Relaxed structures from a DFT study of one Ta atom on free-standing monolayer h-BN with a four-atom hole (one N and its three neighbours)

They can include metastable forms and reference structures, such as a clean host or a free molecule. Learned potentials proposed many of the starting structures, and made any amorphous part.

A slab (B33N35Ta, net moment 3 μB), relaxed in r2SCAN+rVV10:
69
Lattice="14.9964 0 0 -7.4982 12.9873 0 0 0 14" pbc="T T F"
N -6.172 10.813 6.583
N 9.971 8.664 6.83
B 8.715 9.403 6.786
N 1.117 2.041 6.943
B -1.289 5.047 6.95
B 11.205 5.052 6.941
N -1.284 6.49 6.95
N 8.702 6.514 6.912
N 11.21 6.495 6.911
B -2.533 7.213 6.931
B 9.959 7.222 6.88
B 7.455 7.254 6.941
N -2.526 8.656 6.948
N 7.466 8.708 6.917
B -3.776 9.377 6.914
N 12.474 0.012 7.046
Ta 14.421 0.314 7.007
B 11.218 0.741 7.04
N 8.699 2.176 7.044
N 11.201 2.175 7.006
N 13.71 2.152 6.969
B 2.379 2.792 7.003
B -0.034 2.885 6.954
B 7.443 2.898 7.046
B 9.945 2.9 7.004
B 12.452 2.876 6.974
N -0.041 4.329 6.958
N 2.435 4.279 6.986
N 4.945 4.327 7.019
N 7.447 4.343 7.002
N 9.949 4.341 6.963
N 12.455 4.321 6.951
B 1.213 5.039 6.972
B 3.688 5.034 7.004
B 6.195 5.066 7.003
B 8.696 5.069 6.958
N 1.22 6.488 6.984
N 3.716 6.497 7.007
N 6.21 6.517 6.988
B -0.029 7.21 6.979
B 2.469 7.217 7.008
B 4.97 7.252 7.008
N -0.026 8.656 7.007
N 2.475 8.662 7.033
N 4.996 8.715 7.027
B -1.275 9.378 7.005
B 1.225 9.382 7.037
B 3.727 9.393 7.045
B 6.256 9.509 7.006
N -3.766 10.816 7
B -5.034 11.548 6.999
N 7.463 0.007 7.095
N 9.969 0.015 7.063
B 6.208 0.727 7.123
B 8.71 0.733 7.068
N 3.677 2.143 7.089
N 6.194 2.17 7.091
B 4.93 2.88 7.064
N -1.276 10.822 7.059
N 1.221 10.829 7.065
N 3.713 10.833 7.059
N 6.276 10.977 7.069
B -2.525 11.544 7.088
B -0.03 11.549 7.078
B 4.967 11.549 7.06
B 2.468 11.555 7.066
B 3.698 0.714 7.216
N -2.532 12.983 7.171
N -4.967 12.901 7.417

A slab (B33N35Ta, net moment 3 μB), relaxed in r2SCAN+rVV10:
69
Lattice="14.9964 0 0 -7.4982 12.9873 0 0 0 14" pbc="T T F"
N 7.491 0.005 6.824
N 9.992 0.024 6.823
N 12.51 0.065 6.817
B 3.715 0.69 6.822
B 6.233 0.721 6.824
B 8.731 0.739 6.829
B 11.238 0.764 6.846
N 3.693 2.123 6.833
N 6.209 2.166 6.833
N 8.708 2.183 6.846
B 4.943 2.872 6.842
N -3.655 10.77 6.845
N -1.209 10.809 6.848
N 1.269 10.827 6.847
B -4.869 11.471 6.847
B -2.447 11.529 6.834
B 0.023 11.546 6.838
B 2.511 11.561 6.837
N -4.996 12.886 6.825
N -2.507 12.972 6.819
N 1.125 1.985 6.896
N 11.189 2.191 6.9
B 2.385 2.764 6.868
B 7.454 2.902 6.85
B 9.95 2.914 6.887
N 2.449 4.254 6.893
N 4.961 4.322 6.865
N 7.46 4.349 6.875
N 9.955 4.356 6.921
B 1.221 5.004 6.933
B 3.7 5.02 6.885
B 6.21 5.069 6.878
B 8.709 5.081 6.902
N 1.246 6.465 6.924
N 3.738 6.488 6.898
N 6.231 6.526 6.897
N 8.721 6.53 6.912
N 11.229 6.505 6.937
B -2.495 7.192 6.932
B 0.003 7.192 6.926
B 2.493 7.207 6.904
B 9.98 7.24 6.918
B 4.988 7.251 6.9
B 7.479 7.27 6.907
N -2.473 8.629 6.899
N 0.018 8.641 6.896
N -5.003 8.687 6.902
N 2.513 8.661 6.888
N 5.023 8.721 6.903
N 7.499 8.731 6.914
B -3.715 9.345 6.883
B -1.225 9.361 6.88
B 1.265 9.377 6.877
B 3.758 9.414 6.882
B 6.277 9.51 6.912
B 8.747 9.454 6.904
N -6.17 10.909 6.889
N 3.759 10.858 6.854
N 6.299 10.995 6.909
B 5.021 11.608 6.861
Ta -6.999 12.792 6.9
B -0.045 2.805 7
B 12.446 2.882 7.018
N -0.031 4.283 6.98
N 12.459 4.334 7.003
B -1.267 5.022 6.988
B 11.215 5.062 6.955
N -1.25 6.469 6.952
N 13.673 2.211 7.183

A slab (B33N35Ta, net moment 3 μB), relaxed in r2SCAN+rVV10:
69
Lattice="14.9964 0 0 -7.4982 12.9873 0 0 0 14" pbc="T T F"
N 4.998 0.023 6.82
N 7.498 0.004 6.823
N 2.481 0.063 6.815
B 6.258 0.738 6.829
B 8.757 0.719 6.828
B 11.274 0.689 6.836
B 3.752 0.762 6.847
N 11.297 2.122 6.837
N 8.781 2.165 6.836
B 10.046 2.87 6.845
N -1.275 10.826 6.838
N -3.766 10.857 6.843
B -0.029 11.545 6.835
B 2.441 11.527 6.849
B -2.517 11.56 6.828
N 4.989 12.885 6.85
N 2.5 12.971 6.831
N -1.132 1.984 6.892
N 3.801 2.189 6.909
N 6.282 2.181 6.852
B 12.605 2.763 6.866
B 5.04 2.912 6.898
B 7.536 2.901 6.856
N -2.455 4.253 6.888
N 7.53 4.348 6.883
N 10.028 4.32 6.865
N 5.035 4.354 6.937
B -1.227 5.003 6.928
B 11.29 5.019 6.88
B 6.28 5.08 6.916
B 8.78 5.068 6.882
N -3.745 6.486 6.89
N -1.252 6.463 6.917
N 6.269 6.528 6.93
N 8.759 6.525 6.9
B -2.499 7.205 6.894
B -0.01 7.19 6.924
B 2.489 7.19 6.946
B 5.01 7.238 6.939
B 7.511 7.269 6.919
B 10.002 7.25 6.896
N -0.025 8.64 6.892
N 2.467 8.628 6.914
N -5.029 8.72 6.896
N -2.519 8.66 6.876
N 4.996 8.686 6.929
N 7.491 8.73 6.927
B 3.708 9.343 6.907
B -3.765 9.413 6.871
B -1.271 9.375 6.867
B 1.219 9.36 6.886
B 6.243 9.454 6.929
B 8.713 9.509 6.912
N 1.203 10.808 6.852
N 3.649 10.769 6.873
N 6.163 10.908 6.924
N -6.306 10.995 6.903
B 4.862 11.47 6.88
B -5.027 11.607 6.853
Ta 6.992 12.793 6.908
B 0.038 2.803 6.998
B 2.543 2.879 7.026
N 0.024 4.282 6.978
N 2.53 4.332 7.014
B 1.26 5.02 6.993
B 3.775 5.061 6.972
N 1.244 6.467 6.958
N 3.761 6.504 6.957
N 1.316 2.208 7.185

A slab (B33N35Ta, net moment 3 μB), relaxed in r2SCAN+rVV10:
69
Lattice="14.9964 0 0 -7.4982 12.9873 0 0 0 14" pbc="T T F"
N 12.459 0.096 6.665
N 9.982 0.035 6.817
B 11.22 0.786 6.846
N 7.488 0.007 6.871
B 3.708 0.68 6.904
B 6.227 0.721 6.89
B 8.723 0.748 6.863
N 1.108 1.977 6.949
N 3.682 2.116 6.902
N 6.2 2.167 6.909
N 8.696 2.191 6.921
B 2.374 2.758 6.929
B 4.933 2.871 6.922
B 7.443 2.907 6.943
N -1.198 10.805 6.937
N 1.282 10.833 6.896
N 3.787 10.891 6.903
B -2.436 11.523 6.937
B 0.032 11.547 6.896
B 2.522 11.577 6.858
B 5.064 11.646 6.919
N -4.996 12.865 6.922
N -2.508 12.967 6.901
N 11.175 2.205 7.004
B 9.933 2.922 7.004
N 2.443 4.25 6.971
N 4.955 4.323 6.96
N 7.452 4.354 7
B 1.217 4.995 7.037
B 3.698 5.025 6.975
B 6.203 5.076 6.998
N 1.25 6.46 7.033
N 3.742 6.496 6.998
N 6.23 6.533 7.035
B 0.011 7.188 7.046
B 2.499 7.214 6.999
B 4.994 7.271 7.02
N 0.031 8.639 6.998
N 2.528 8.673 6.967
N 5.037 8.745 7.024
B -3.7 9.333 7.041
B -1.213 9.357 6.995
B 1.277 9.382 6.952
B 3.78 9.434 6.962
N -3.638 10.757 6.985
N -6.143 10.879 7.04
N 6.339 11.039 7.047
B -4.85 11.456 6.981
Ta -7.009 12.702 6.989
B -0.056 2.775 7.081
N -0.041 4.26 7.098
N 9.948 4.359 7.085
B -1.268 5.012 7.144
B 8.701 5.086 7.058
B 11.212 5.056 7.14
N -1.243 6.458 7.103
N 8.72 6.532 7.086
N 11.235 6.496 7.125
B -2.487 7.184 7.098
B 9.986 7.231 7.1
B 7.478 7.277 7.069
N -2.459 8.619 7.05
N -4.987 8.673 7.078
N 7.505 8.739 7.084
B 8.762 9.433 7.072
B 6.295 9.551 7.064
B 12.427 2.874 7.158
N 12.458 4.322 7.187
N 13.645 2.145 7.335
